Relaxed structures from a DFT study of interstitial H in a stack of amorphous Al2O3 between Mo(110) electrodes with 6.2 more O per nm²

They can include metastable forms and reference structures, such as a clean host or a free molecule. Learned potentials proposed many of the starting structures, and made any amorphous part.

A periodic cell (Al66HMo80O113), relaxed in r2SCAN:
260
Lattice="10.3305 0 0 -0.961 10.8722 0 -0.2995 -0.2662 28.168" pbc="T T T"
Mo 1.621 2.452 0.01
Mo 9.385 2.975 0.022
Mo 6.506 3.821 0.002
Mo 4.09 4.521 -0.003
Mo 8.805 5.824 0.035
Mo 6.899 1.118 0.109
Mo 4.262 1.676 0.105
Mo 1.066 5.273 0.101
Mo 3.436 9.935 0.058
Mo 0.832 10.611 0.092
Mo 3.588 7.243 0.184
Mo -0.442 9.568 2.129
Mo 7.28 10.173 2.128
Mo 2.948 0.718 2.208
Mo 0.303 1.4 2.249
Mo 7.959 2.024 2.207
Mo 5.329 2.73 2.247
Mo 2.683 3.445 2.174
Mo 7.698 4.791 2.19
Mo 5.077 5.446 2.249
Mo 2.436 6.146 2.223
Mo -0.216 6.882 2.229
Mo 7.46 7.523 2.175
Mo 4.849 8.17 2.197
Mo 4.632 10.824 2.24
Mo 0.011 4.086 2.256
Mo 2.16 8.874 2.267
Mo 9.424 0.371 4.418
Mo 6.857 1.059 4.449
Mo 4.102 1.774 4.43
Mo 3.895 4.458 4.446
Mo 6.298 6.49 4.419
Mo 1.002 7.859 4.419
Mo 8.678 8.55 4.437
Mo 1.489 2.414 4.454
Mo 9.177 3.119 4.457
Mo 6.55 3.745 4.465
Mo 1.237 5.158 4.458
Mo 8.92 5.816 4.472
Mo 3.647 7.17 4.459
Mo 6.063 9.205 4.471
Mo 3.414 9.85 4.455
Mo 0.762 10.561 4.456
H 5.225 0.497 5.206
Mo 5.068 5.421 6.636
Mo 7.491 7.546 6.634
Mo -0.438 9.569 6.623
Mo 2.96 0.676 6.736
Mo 0.293 1.41 6.664
Mo 7.994 2.019 6.726
Mo 5.385 2.7 6.694
Mo 2.69 3.409 6.655
Mo 0.028 4.105 6.709
Mo 7.712 4.792 6.69
Mo 2.435 6.123 6.664
Mo -0.23 6.85 6.72
Mo 4.868 8.114 6.718
Mo 2.217 8.831 6.728
Mo 7.257 10.232 6.747
Mo 4.698 10.768 6.898
Mo 8.823 5.957 8.772
Mo 6.146 6.212 8.8
Mo 0.977 7.971 8.815
Mo 9.688 0.485 8.877
Mo 4.213 1.621 8.875
Mo 1.581 2.366 8.904
Mo 9.225 3.317 8.912
Mo 6.649 3.581 8.941
Mo 3.948 4.255 8.857
Mo 1.343 5.119 8.863
Mo 8.745 8.762 8.907
Mo 0.9 10.536 8.894
Mo 6.045 8.799 8.959
Mo 3.542 9.687 9.011
Mo 3.572 7.087 9.075
Mo 6.88 1.103 9.174
O -0.302 4.991 10.138
O 7.498 7.391 10.056
O 7.152 10.309 10.146
O 2.629 1.128 10.231
O 1.728 6.665 10.244
O 5.016 0.348 10.293
O -0.042 2.163 10.29
O 2.321 3.852 10.26
O 4.593 5.689 10.267
O 4.551 8.482 10.552
O 6.528 4.194 10.969
Al 0.234 6.528 11.382
O 7.29 1.456 11.488
Al 3.708 0.37 11.62
Al 2.739 3.237 11.832
Al 5.286 5.141 11.848
Al 7.592 7.24 11.829
Al 8.17 -0.034 11.893
Al -0.079 2.163 12.065
Al 7.308 3.077 12.075
O 0.442 8.199 12.108
O 4.004 2.057 12.182
O 8.924 6.197 12.153
O 9.881 0.44 12.26
O 5.92 6.776 12.317
O 8.013 8.907 12.321
Al 4.614 8.137 12.411
O 1.294 10.464 12.386
O 9 3.35 12.547
Al -0.394 9.788 12.486
O 3.672 4.59 12.644
O 3.685 9.911 12.638
O 0.888 5.488 12.7
O 3.07 7.303 12.731
Al 2.01 8.822 12.826
O 1.409 2.726 12.897
O 6.07 3.809 13.32
Al 9.565 4.895 13.366
Al 2.481 5.769 13.398
O 6.574 10.53 13.589
Al 4.684 2.652 13.694
Al 7.763 9.305 14.074
Al 4.776 10.44 14.091
O 5.066 8.571 14.163
O 5.614 1.344 14.313
O -0.824 9.608 14.288
O 8.148 5.348 14.415
O 1.732 8.631 14.543
Al 1.728 3.204 14.762
O 0.068 4.072 14.805
O 3.373 2.47 14.883
Al 6.77 4.32 14.924
O 2.251 5.073 15.024
O 7.414 7.929 15.059
O 7.985 3.038 15.433
O -0.186 6.941 15.426
Al 0.164 8.714 15.483
Al 8.407 6.578 15.599
O 3.696 10.468 15.584
O 5.891 5.84 15.652
Al 5.623 7.698 15.658
Al 2.836 9.01 15.87
Al 4.681 1.457 15.976
O 5.555 3.373 16.091
Al 0.805 5.573 16.106
O 0.955 2.304 16.218
Al 9.601 3.163 16.25
O 3.9 7.699 16.345
O 1.376 9.287 16.808
Al 7.108 2.623 16.92
O 6.339 9.108 17.008
O 9.221 9.12 16.997
O 6.167 1.117 17.091
O -0.44 4.709 17.153
Al 5.572 4.947 17.229
O 8.101 6.649 17.322
O 1.713 6.4 17.434
O 3.479 1.367 17.469
O 8.766 2.122 17.59
Al 1.744 1.709 17.663
Al 7.79 8.347 17.681
O 7.119 4.227 17.8
Al 3.565 6.692 17.77
O 3.86 4.812 17.907
Al 5.699 10.493 17.907
Al 0.216 9.572 18.026
O 5.426 6.632 18.106
Al 8.678 5.24 18.491
O 1.152 0.33 18.619
O 4.19 9.907 18.591
Al 4.167 0.487 18.848
O 1.679 2.98 18.925
Al 1.124 6.822 19.068
Al 2.966 4.16 19.246
O 7.565 0.321 19.298
Al 8.483 1.941 19.324
O 2.956 7.578 19.268
O 0.325 8.553 19.437
O -0.529 6.367 19.49
O 7.576 8.201 19.48
Al 6.269 6.858 19.623
O 9.26 3.784 19.704
O 7.454 5.646 19.903
O 2.174 10.344 19.893
O 5.111 1.349 19.978
O 2.043 5.478 20.028
Al 0.442 3.053 20.191
Al 3.386 9.093 20.155
O -0.353 1.426 20.326
O 7.16 2.733 20.284
Al 9.174 7.876 20.381
Al 1.499 -0.141 20.458
O 3.8 3.507 20.652
O 4.924 6.634 20.749
Al 6.482 0.391 20.794
Al 7.738 4.292 20.938
Al 5.453 2.798 21.04
Al 3.153 6.543 20.966
O 4.755 9.643 21.16
O -0.846 9.809 21.278
O 2.603 8.092 21.676
Al 9.501 0.48 21.836
O 1.994 0.809 21.819
O 1.103 3.538 21.794
O 6.106 4.38 21.863
O 6.924 10.561 21.927
O 6.038 1.524 22.21
Al 2.89 3.788 22.21
O 9.064 7.527 22.176
O 8.869 4.705 22.281
O 8.918 2.108 22.449
O 3.441 5.478 22.409
Al 5.312 5.907 22.423
Al 5.873 9.192 22.462
O 6.258 7.484 22.677
Al -0.361 3.459 22.827
Al -0.995 9.146 23.125
Al 2.998 0.877 23.21
Al 7.379 1.934 23.226
O 3.666 2.572 23.223
Al 8.916 6.134 23.282
Al 2.206 8.529 23.336
O -0.124 0.118 23.478
O 2.833 10.163 23.658
O 0.506 8.559 23.864
O 5.351 9.226 24.171
O 7.105 3.306 24.298
O 0.029 5.779 24.276
O 5.144 5.885 24.317
O 7.923 8.982 24.322
O 0.146 3.013 24.41
O 7.604 6.136 24.438
O 7.393 0.85 24.607
O 2.51 7.293 24.594
Al 6.601 7.688 24.553
Al 0.479 1.249 24.743
O 2.209 1.299 24.76
O 2.563 4.317 24.861
Al 4.123 10.261 24.949
Al 3.49 5.856 25.04
Al 6.452 4.798 25.052
Al 3.538 2.665 25.162
Al 0.687 7.259 25.203
Al 7.526 10.498 25.241
O 4.848 1.13 25.28
Al 0.822 4.45 25.351
Al 6.303 2.142 25.477
O 5.126 3.563 25.722
O 9.906 0.416 25.994
O 1.187 5.973 26.449
O 6.58 7.744 26.445
O -0.374 8.083 26.452
O 4.123 9.437 26.495
O 0.34 3.491 26.85
O 7.02 4.997 26.806
O 4.057 5.891 26.755
O 7.298 2.317 26.937
O 6.753 10.414 26.902
O 2.968 2.645 26.954
Mo 8.375 7.936 27.881
Mo 5.872 6.372 27.965
Mo 5.672 8.935 27.975
Mo 9.367 0.268 28.074
Mo 0.681 7.537 28.161

A periodic cell (Al66HMo80O113), relaxed in r2SCAN:
260
Lattice="10.3305 0 0 -0.961 10.8722 0 -0.2995 -0.2662 28.168" pbc="T T T"
Mo 1.623 2.448 0.011
Mo 9.386 2.972 0.024
Mo 8.808 5.818 0.034
Mo 6.902 1.118 0.109
Mo 4.264 1.676 0.109
Mo 1.069 5.266 0.103
Mo 3.438 9.934 0.058
Mo 0.839 10.613 0.095
Mo 3.59 7.239 0.184
Mo -0.441 9.562 2.126
Mo 7.283 10.169 2.125
Mo 2.952 0.718 2.212
Mo 7.962 2.025 2.205
Mo 5.33 2.727 2.249
Mo 2.69 3.438 2.182
Mo 7.702 4.79 2.187
Mo 5.081 5.44 2.247
Mo 2.439 6.141 2.225
Mo -0.213 6.877 2.228
Mo 7.464 7.516 2.173
Mo 4.848 8.164 2.196
Mo 4.634 10.82 2.24
Mo 0.305 1.398 2.252
Mo 0.017 4.083 2.257
Mo 2.16 8.872 2.264
Mo 9.42 0.371 4.42
Mo 6.85 1.1 4.446
Mo 3.9 4.442 4.447
Mo 6.3 6.48 4.42
Mo 1 7.856 4.418
Mo 8.686 8.544 4.438
Mo 6.089 9.171 4.447
Mo 3.375 9.863 4.444
Mo 4.14 1.73 4.467
Mo 1.501 2.407 4.455
Mo 9.183 3.122 4.457
Mo 6.553 3.749 4.466
Mo 1.242 5.156 4.461
Mo 8.923 5.815 4.472
Mo 3.648 7.17 4.458
Mo 0.755 10.56 4.455
H 4.977 10.501 5.11
Mo 5.067 5.421 6.636
Mo 7.493 7.549 6.633
Mo -0.439 9.57 6.624
Mo 2.969 0.681 6.722
Mo 0.296 1.409 6.667
Mo 7.994 2.026 6.728
Mo 5.384 2.693 6.686
Mo 2.694 3.405 6.659
Mo 0.031 4.106 6.71
Mo 7.714 4.793 6.69
Mo 2.437 6.121 6.663
Mo -0.227 6.851 6.722
Mo 4.865 8.108 6.727
Mo 2.216 8.835 6.724
Mo 7.258 10.24 6.759
Mo 5.63 -0.065 6.893
Mo 8.822 5.957 8.773
Mo 6.149 6.214 8.8
Mo 0.978 7.974 8.814
Mo 9.684 0.484 8.881
Mo 4.211 1.626 8.879
Mo 1.578 2.367 8.906
Mo 9.222 3.316 8.913
Mo 6.642 3.584 8.941
Mo 3.947 4.262 8.858
Mo 1.343 5.121 8.864
Mo 8.747 8.764 8.907
Mo 0.904 10.538 8.887
Mo 6.046 8.798 8.962
Mo 3.539 9.694 9.01
Mo 3.573 7.091 9.076
Mo 6.874 1.109 9.179
O -0.304 4.993 10.138
O 7.494 7.4 10.058
O 7.141 10.315 10.149
O 2.627 1.131 10.232
O 1.727 6.668 10.244
O 5.016 0.351 10.295
O -0.045 2.164 10.291
O 2.319 3.855 10.261
O 4.593 5.694 10.269
O 4.543 8.486 10.55
O 6.53 4.203 10.97
Al 0.232 6.532 11.382
O 7.288 1.462 11.493
Al 3.705 0.374 11.622
Al 2.737 3.241 11.832
Al 5.285 5.146 11.85
Al 7.59 7.245 11.831
Al 8.167 -0.029 11.895
Al -0.081 2.166 12.066
Al 7.307 3.084 12.076
O 0.441 8.204 12.108
O 4.002 2.061 12.183
O 8.922 6.201 12.153
O 9.879 0.443 12.261
O 5.918 6.781 12.318
O 8.012 8.912 12.322
Al 4.611 8.141 12.412
O 1.292 10.469 12.39
O 8.999 3.356 12.547
Al -0.396 9.792 12.486
O 3.67 4.594 12.645
O 3.684 9.914 12.64
O 0.887 5.493 12.701
O 3.067 7.306 12.732
Al 2.008 8.826 12.827
O 1.407 2.729 12.898
O 6.068 3.813 13.321
Al 9.564 4.9 13.366
Al 2.479 5.772 13.399
O 6.572 10.533 13.592
Al 4.683 2.656 13.695
Al 7.761 9.309 14.076
Al 4.775 10.443 14.092
O 5.064 8.574 14.164
O 5.612 1.347 14.315
O -0.825 9.611 14.289
O 8.146 5.351 14.415
O 1.73 8.632 14.545
Al 1.727 3.206 14.762
O 0.067 4.076 14.807
O 3.371 2.473 14.884
Al 6.768 4.323 14.924
O 2.25 5.076 15.024
O 7.413 7.932 15.06
O 7.984 3.041 15.432
O -0.188 6.943 15.427
Al 0.163 8.716 15.484
Al 8.406 6.581 15.6
O 3.694 10.47 15.585
O 5.889 5.842 15.652
Al 5.621 7.7 15.659
Al 2.834 9.012 15.87
Al 4.679 1.459 15.976
O 5.554 3.375 16.091
Al 0.803 5.574 16.106
O 0.953 2.306 16.218
Al 9.599 3.165 16.25
O 3.898 7.7 16.345
O 1.375 9.289 16.81
Al 7.106 2.624 16.919
O 6.337 9.109 17.008
O 9.219 9.122 16.998
O 6.165 1.119 17.09
O -0.442 4.711 17.154
Al 5.57 4.948 17.229
O 8.1 6.651 17.323
O 1.711 6.4 17.434
O 3.477 1.368 17.469
O 8.764 2.123 17.589
Al 1.742 1.71 17.662
Al 7.789 8.349 17.682
O 7.118 4.229 17.8
Al 3.563 6.692 17.77
O 3.859 4.814 17.908
Al 5.696 10.494 17.905
Al 0.214 9.573 18.027
O 5.424 6.633 18.106
Al 8.676 5.241 18.491
O 1.151 0.331 18.62
O 4.188 9.907 18.59
Al 4.164 0.487 18.847
O 1.677 2.981 18.925
Al 1.123 6.822 19.068
Al 2.965 4.16 19.246
O 7.564 0.321 19.297
Al 8.482 1.94 19.323
O 2.955 7.578 19.268
O 0.324 8.552 19.436
O -0.53 6.366 19.49
O 7.574 8.201 19.48
Al 6.268 6.859 19.623
O 9.258 3.785 19.704
O 7.453 5.647 19.903
O 2.172 10.344 19.894
O 5.11 1.349 19.976
O 2.042 5.478 20.028
Al 0.44 3.054 20.19
Al 3.384 9.093 20.155
O -0.355 1.427 20.326
O 7.159 2.732 20.283
Al 9.174 7.875 20.381
Al 1.499 -0.138 20.459
O 3.798 3.506 20.652
O 4.923 6.633 20.749
Al 6.481 0.39 20.792
Al 7.737 4.292 20.937
Al 5.452 2.797 21.037
Al 3.152 6.543 20.966
O 4.755 9.641 21.158
O -0.845 9.81 21.277
O 2.602 8.092 21.676
Al 9.499 0.48 21.835
O 1.995 0.812 21.819
O 1.101 3.538 21.794
O 6.105 4.378 21.861
O 6.923 10.561 21.926
O 6.035 1.522 22.208
Al 2.888 3.787 22.21
O 9.065 7.527 22.176
O 8.868 4.705 22.281
O 8.916 2.109 22.449
O 3.439 5.478 22.408
Al 5.311 5.904 22.422
Al 5.872 9.191 22.46
O 6.257 7.482 22.676
Al -0.362 3.46 22.827
Al -0.994 9.146 23.124
Al 3 0.877 23.21
Al 7.376 1.933 23.224
O 3.667 2.573 23.224
Al 8.917 6.135 23.281
Al 2.206 8.528 23.336
O -0.124 0.118 23.476
O 2.834 10.163 23.658
O 0.507 8.558 23.865
O 5.351 9.225 24.169
O 7.099 3.305 24.296
O 0.03 5.777 24.276
O 5.144 5.878 24.316
O 7.924 8.983 24.32
O 0.146 3.013 24.409
O 7.605 6.136 24.437
O 7.392 0.848 24.604
O 2.51 7.292 24.594
Al 6.602 7.688 24.552
Al 0.48 1.249 24.741
O 2.209 1.298 24.759
O 2.564 4.315 24.863
Al 4.124 10.261 24.947
Al 3.49 5.854 25.042
Al 6.455 4.798 25.053
Al 3.539 2.663 25.164
Al 0.688 7.257 25.204
Al 7.527 10.498 25.239
O 4.848 1.131 25.277
Al 0.822 4.449 25.352
Al 6.305 2.139 25.479
O 5.131 3.561 25.738
O 9.907 0.417 25.991
O 1.188 5.969 26.45
O 6.577 7.743 26.441
O -0.373 8.078 26.454
O 4.124 9.44 26.496
O 7.029 4.995 26.805
O 4.061 5.888 26.755
O 7.306 2.313 26.934
O 0.341 3.487 26.851
O 6.757 10.413 26.901
O 2.969 2.641 26.955
Mo 8.375 7.934 27.882
Mo 5.881 6.371 27.964
Mo 5.678 8.934 27.972
Mo 9.375 0.265 28.071
Mo 6.206 3.548 28.164
Mo 3.792 4.253 28.165
Mo 0.685 7.532 28.161

A periodic cell (Al66HMo80O113), relaxed in r2SCAN:
260
Lattice="10.3305 0 0 -0.961 10.8722 0 -0.2995 -0.2662 28.168" pbc="T T T"
Mo 1.619 2.454 0.01
Mo 9.382 2.975 0.023
Mo 6.508 3.822 0.007
Mo 8.805 5.825 0.033
Mo 6.898 1.119 0.111
Mo 4.262 1.675 0.102
Mo 1.065 5.273 0.102
Mo 3.434 9.935 0.059
Mo 0.83 10.609 0.092
Mo 3.587 7.244 0.184
Mo -0.445 9.568 2.128
Mo 7.275 10.172 2.132
Mo 2.947 0.719 2.206
Mo 0.3 1.4 2.249
Mo 7.951 2.021 2.216
Mo 5.329 2.733 2.243
Mo 2.682 3.448 2.169
Mo 7.698 4.791 2.189
Mo 5.077 5.45 2.248
Mo 2.434 6.146 2.222
Mo -0.217 6.883 2.228
Mo 7.46 7.524 2.176
Mo 4.847 8.171 2.197
Mo 4.63 10.827 2.25
Mo 0.009 4.083 2.256
Mo 2.158 8.876 2.267
Mo 9.413 0.371 4.421
Mo 4.127 1.786 4.404
Mo 3.896 4.456 4.443
Mo 6.299 6.489 4.417
Mo 1 7.859 4.42
Mo 8.679 8.55 4.438
Mo 3.433 9.852 4.446
Mo 6.826 1.044 4.466
Mo 1.489 2.412 4.452
Mo 9.172 3.117 4.459
Mo 6.553 3.745 4.464
Mo 1.234 5.158 4.456
Mo 8.92 5.817 4.472
Mo 3.644 7.172 4.46
Mo 6.057 9.214 4.472
Mo 0.753 10.563 4.451
H 4.431 0.431 5.653
Mo 2.691 3.413 6.65
Mo 5.067 5.422 6.635
Mo 7.489 7.545 6.632
Mo -0.44 9.57 6.625
Mo 0.287 1.412 6.667
Mo 7.993 2.023 6.721
Mo 5.384 2.697 6.698
Mo 0.03 4.106 6.708
Mo 7.709 4.789 6.689
Mo 2.436 6.123 6.663
Mo -0.23 6.848 6.718
Mo 4.87 8.115 6.716
Mo 2.214 8.823 6.737
Mo 2.934 0.685 6.754
Mo 7.268 10.229 6.751
Mo 4.736 10.77 6.888
Mo 8.824 5.959 8.771
Mo 6.144 6.211 8.8
Mo 0.978 7.97 8.816
Mo 9.686 0.489 8.881
Mo 4.219 1.626 8.877
Mo 1.579 2.366 8.903
Mo 9.22 3.316 8.914
Mo 6.652 3.584 8.938
Mo 3.942 4.259 8.86
Mo 1.343 5.119 8.863
Mo 8.746 8.762 8.91
Mo 0.9 10.534 8.911
Mo 6.043 8.797 8.961
Mo 3.544 9.692 9
Mo 3.574 7.088 9.075
Mo 6.891 1.102 9.175
O -0.303 4.991 10.137
O 7.499 7.388 10.056
O 7.155 10.304 10.147
O 2.631 1.133 10.233
O 1.728 6.665 10.245
O 5.021 0.351 10.288
O -0.042 2.164 10.291
O 2.317 3.851 10.261
O 4.593 5.689 10.269
O 4.548 8.483 10.549
O 6.527 4.191 10.97
Al 0.233 6.525 11.382
O 7.292 1.453 11.488
Al 3.712 0.367 11.617
Al 2.74 3.233 11.831
Al 5.286 5.139 11.849
Al 7.592 7.239 11.829
Al 8.172 -0.037 11.894
Al -0.079 2.162 12.066
Al 7.307 3.075 12.075
O 0.442 8.198 12.106
O 4.006 2.055 12.182
O 8.923 6.195 12.153
O 9.883 0.438 12.26
O 5.92 6.775 12.316
O 8.013 8.906 12.321
Al 4.614 8.136 12.41
O 1.295 10.462 12.381
O 8.999 3.349 12.547
Al -0.393 9.787 12.485
O 3.672 4.588 12.644
O 3.688 9.91 12.637
O 0.888 5.487 12.701
O 3.07 7.301 12.73
Al 2.01 8.82 12.823
O 1.409 2.724 12.897
O 6.071 3.808 13.321
Al 9.564 4.894 13.367
Al 2.481 5.766 13.397
O 6.575 10.529 13.59
Al 4.685 2.651 13.695
Al 7.763 9.304 14.074
Al 4.777 10.439 14.091
O 5.066 8.57 14.163
O 5.616 1.344 14.314
O -0.823 9.607 14.287
O 8.148 5.347 14.415
O 1.732 8.631 14.541
Al 1.729 3.203 14.762
O 0.068 4.071 14.805
O 3.373 2.469 14.883
Al 6.77 4.319 14.924
O 2.252 5.072 15.023
O 7.415 7.929 15.06
O 7.985 3.038 15.433
O -0.186 6.94 15.426
Al 0.165 8.713 15.482
Al 8.408 6.577 15.599
O 3.696 10.467 15.584
O 5.89 5.839 15.652
Al 5.622 7.697 15.658
Al 2.836 9.01 15.868
Al 4.681 1.456 15.976
O 5.555 3.372 16.091
Al 0.806 5.572 16.106
O 0.955 2.304 16.218
Al 9.601 3.162 16.251
O 3.9 7.698 16.344
O 1.376 9.286 16.807
Al 7.108 2.623 16.92
O 6.339 9.108 17.008
O 9.221 9.119 16.996
O 6.167 1.116 17.091
O -0.44 4.709 17.153
Al 5.572 4.946 17.229
O 8.101 6.649 17.322
O 1.713 6.399 17.434
O 3.479 1.366 17.469
O 8.766 2.122 17.591
Al 1.744 1.708 17.663
Al 7.79 8.347 17.681
O 7.119 4.227 17.8
Al 3.564 6.692 17.77
O 3.86 4.812 17.908
Al 5.699 10.493 17.907
Al 0.216 9.572 18.025
O 5.425 6.632 18.106
Al 8.678 5.24 18.491
O 1.151 0.33 18.619
O 4.19 9.907 18.591
Al 4.167 0.487 18.849
O 1.679 2.979 18.926
Al 1.124 6.822 19.068
Al 2.966 4.16 19.246
O 7.564 0.321 19.299
Al 8.483 1.941 19.325
O 2.956 7.578 19.268
O 0.325 8.553 19.436
O -0.529 6.367 19.49
O 7.575 8.201 19.479
Al 6.269 6.859 19.623
O 9.259 3.785 19.704
O 7.454 5.646 19.903
O 2.173 10.345 19.893
O 5.11 1.35 19.979
O 2.043 5.479 20.028
Al 0.442 3.053 20.191
Al 3.385 9.094 20.156
O -0.354 1.426 20.326
O 7.159 2.733 20.285
Al 9.174 7.876 20.381
Al 1.498 -0.141 20.458
O 3.799 3.508 20.653
O 4.924 6.635 20.749
Al 6.481 0.391 20.794
Al 7.738 4.293 20.938
Al 5.452 2.798 21.04
Al 3.153 6.543 20.966
O 4.755 9.643 21.16
O -0.847 9.809 21.278
O 2.602 8.092 21.676
Al 9.501 0.48 21.837
O 1.993 0.809 21.818
O 1.102 3.538 21.794
O 6.106 4.381 21.863
O 6.923 10.562 21.928
O 6.038 1.524 22.211
Al 2.889 3.788 22.21
O 9.063 7.527 22.177
O 8.869 4.705 22.282
O 8.917 2.109 22.449
O 3.44 5.479 22.409
Al 5.311 5.908 22.423
Al 5.872 9.193 22.462
O 6.258 7.484 22.677
Al -0.361 3.46 22.827
Al -0.997 9.146 23.125
Al 2.997 0.877 23.21
Al 7.378 1.935 23.227
O 3.665 2.572 23.222
Al 8.915 6.135 23.283
Al 2.205 8.53 23.336
O -0.126 0.118 23.478
O 2.833 10.164 23.659
O 0.506 8.56 23.864
O 5.35 9.226 24.172
O 7.104 3.307 24.299
O 0.028 5.78 24.277
O 5.143 5.887 24.317
O 7.922 8.983 24.323
O 0.145 3.014 24.41
O 7.603 6.136 24.438
O 7.391 0.85 24.608
O 2.509 7.294 24.594
Al 6.6 7.688 24.554
Al 0.478 1.25 24.744
O 2.207 1.299 24.76
O 2.561 4.318 24.86
Al 4.122 10.262 24.949
Al 3.489 5.856 25.04
Al 6.451 4.798 25.052
Al 3.537 2.666 25.161
Al 0.687 7.26 25.203
Al 7.525 10.499 25.242
O 4.846 1.13 25.282
Al 0.82 4.452 25.351
Al 6.301 2.144 25.479
O 5.123 3.565 25.72
O 9.906 0.418 25.996
O 1.187 5.974 26.45
O 6.579 7.745 26.445
O -0.375 8.084 26.451
O 4.122 9.438 26.496
O 0.336 3.492 26.849
O 7.018 4.997 26.807
O 4.057 5.893 26.755
O 7.296 2.317 26.938
O 6.753 10.415 26.904
O 2.966 2.645 26.953
Mo 8.374 7.937 27.881
Mo 5.872 6.374 27.965
Mo 5.67 8.935 27.974
Mo 9.365 0.269 28.076
Mo 3.793 4.254 28.162
Mo 0.679 7.537 28.16
